Relaxed structures: In0.625Ga0.375As/In0.75Ga0.25P on In0.75Ga0.25P(001)

Each layer is strained to the substrate's lattice, and an alloy is one quasirandom cell.

Bulk In0.625Ga0.375As, strained in its (001) plane (In0.625Ga0.375As), relaxed in r2SCAN+rVV10:
{"group": "Pm", "cell": {"a": 8.164, "b": 8.164, "c": 12.159, "beta": 90.0}, "sites": [["As", "1a", 0.2496, 0, 0.1878], ["As", "1a", 0.2625, 0, 0.6824], ["As", "1a", 0.7369, 0, 0.6968], ["As", "1a", 0.7503, 0, 0.1919], ["As", "1b", 0.2492, 0.5, 0.6734], ["As", "1b", 0.2638, 0.5, 0.1775], ["As", "1b", 0.7376, 0.5, 0.1817], ["As", "1b", 0.7491, 0.5, 0.6877], ["As", "2c", 0.502, 0.2498, 0.4543], ["As", "2c", 0.5111, 0.2625, 0.9352], ["As", "2c", 0.9882, 0.2498, 0.9254], ["As", "2c", 0.999, 0.2632, 0.4449], ["Ga", "1a", 0.5049, 0, 0.5681], ["Ga", "1b", 0.5038, 0.5, 0.5671], ["Ga", "1b", 0.5049, 0.5, 0.0574], ["Ga", "1b", 0.9951, 0.5, 0.5663], ["Ga", "2c", 0.745, 0.2542, 0.8086], ["In", "1a", 0.5037, 0, 0.0585], ["In", "1a", 0.9947, 0, 0.567], ["In", "1a", 0.996, 0, 0.0578], ["In", "1b", 0.9969, 0.5, 0.0574], ["In", "2c", 0.2541, 0.2547, 0.8082], ["In", "2c", 0.2553, 0.2549, 0.3166], ["In", "2c", 0.7456, 0.255, 0.3172]]}

A superlattice of the two layers (24 As, 12 Ga, 36 In and 24 P atoms), relaxed in r2SCAN:
96
Lattice="8.1642 0 0 0 8.1642 0 0 0 35.5466" pbc="T T T"
In 0.021 4.087 0.817
Ga 4.068 4.086 0.764
In 0.019 8.156 0.758
In 4.064 8.157 0.811
As 6.006 4.086 2.228
As 2.165 4.084 2.285
As 6.14 8.159 2.344
As 2.026 8.161 2.401
In 2.085 2.079 3.937
In 6.086 2.08 3.865
In 2.085 6.084 3.941
In 6.086 6.083 3.874
As 8.135 2.15 5.442
As 8.136 6.014 5.446
As 4.121 2.037 5.558
As 4.119 6.126 5.562
Ga 4.129 0 6.928
In 8.113 0.001 6.912
Ga 4.121 4.081 6.917
Ga 8.116 4.081 6.909
As 2.035 4.081 8.191
As 2.143 0 8.297
As 6.118 4.081 8.374
As 6.016 0 8.481
In 2.077 2.077 9.821
Ga 6.085 2.074 9.821
In 2.076 6.087 9.821
Ga 6.085 6.09 9.821
As 8.065 2.027 11.229
As 8.065 6.137 11.23
As 4.181 2.149 11.347
As 4.181 6.015 11.348
In 4.124 0 12.819
In 8.116 0.001 12.85
Ga 4.138 4.081 12.831
In 8.132 4.081 12.798
As 2.14 4.08 14.233
As 6.044 4.079 14.333
As 2.054 0.002 14.372
As 6.103 0.002 14.474
In 2.082 2.089 15.911
In 2.081 6.075 15.905
In 6.091 2.089 15.992
In 6.091 6.075 15.982
As 0.029 2.067 17.49
As 0.026 6.098 17.479
As 4.059 2.151 17.595
As 4.061 6.014 17.584
In 4.069 8.159 19.035
In 0.017 4.089 19.1
Ga 4.07 4.088 19.073
In 0.019 8.16 19.05
P 6.006 4.088 20.437
P 2.164 4.097 20.479
P 2.06 8.149 20.545
P 6.111 8.16 20.501
In 2.109 2.055 21.977
In 6.06 2.055 21.953
In 2.111 6.109 22.034
In 6.064 6.11 21.97
P 8.159 2.052 23.341
P 8.143 6.116 23.393
P 4.092 2.041 23.553
P 4.119 6.126 23.602
In 8.136 0.025 24.841
In 8.138 4.061 24.839
Ga 4.102 0.025 24.86
Ga 4.104 4.061 24.853
P 2.147 0.003 26.178
P 6.022 3.985 26.249
P 2.139 4.08 26.155
P 6.008 0.103 26.273
In 2.091 2.055 27.649
Ga 6.058 2.059 27.642
In 2.104 6.11 27.646
In 6.067 6.113 27.643
P 8.054 2.031 28.941
P 0.002 6.139 29.037
P 4.181 2.133 29.103
P 4.089 6.028 29.2
In 4.106 0.023 30.526
In 8.136 0.029 30.507
Ga 4.11 4.058 30.504
In 8.142 4.059 30.46
P 2.136 4.051 31.825
P 6.033 4.075 31.885
P 2.043 0.02 31.967
P 6.117 0.003 32.029
In 2.078 2.083 33.415
In 6.089 2.085 33.447
In 2.079 6.074 33.365
In 6.09 6.075 33.436
P 0.024 6.094 34.838
P 0.013 2.066 34.861
P 4.07 2.134 34.974
P 4.06 6.027 34.952
